Relaxed surfaces of LaRu2Si2 (I4/mmm)

Miller indices refer to the conventional cell with roughly a = 4.2 Å, c = 9.9 Å. A slab's termination, or an adsorbate's site, needn't be the most stable one. Unless it was free, the lattice is the bulk crystal's, which may come from another functional.

A (001) slab (6 La, 12 Ru and 12 Si atoms), relaxed in r2SCAN:
30
Lattice="5.9792 0 0 0 5.9792 0 0 0 30.6408" pbc="T T F"
La 0 0 8.199
Si 2.99 0 9.278
Si 0 2.99 9.279
Ru 1.513 1.513 10.341
Ru 4.466 1.513 10.341
Ru 1.513 4.467 10.341
Ru 4.466 4.467 10.341
Si 0 0 11.429
Si 2.99 2.99 11.466
La 2.99 0 12.814
La 0 2.99 12.816
Si 0 0 14.227
Si 2.99 2.99 14.243
Ru 1.495 1.495 15.32
Ru 4.484 1.495 15.32
Ru 1.495 4.484 15.32
Ru 4.484 4.484 15.32
Si 2.99 0 16.398
Si 0 2.99 16.414
La 0 0 17.825
La 2.99 2.99 17.827
Si 2.99 0 19.175
Si 0 2.99 19.212
Ru 1.513 1.477 20.299
Ru 4.466 1.477 20.299
Ru 1.513 4.502 20.299
Ru 4.466 4.502 20.299
Si 0 0 21.362
Si 2.99 2.99 21.363
La 0 2.99 22.442

A (001) slab (3 La, 6 Ru and 6 Si atoms), relaxed in r2SCAN with the first 5 atoms held:
15
Lattice="4.2279 0 0 0 4.2279 0 0 0 29.224" pbc="T T F"
La 2.114 2.114 12.82
Si 0 0 14.237
Ru 2.114 0 15.32
Ru 0 2.114 15.32
Si 2.114 2.114 16.404
La 0 0 8.093
Si 2.114 2.114 9.153
Ru 2.114 0 10.296
Ru 0 2.114 10.296
Si 0 0 11.424
La 0 0 17.851
Si 2.114 2.114 19.263
Ru 2.114 0 20.304
Ru 0 2.114 20.304
Si 0 0 21.263
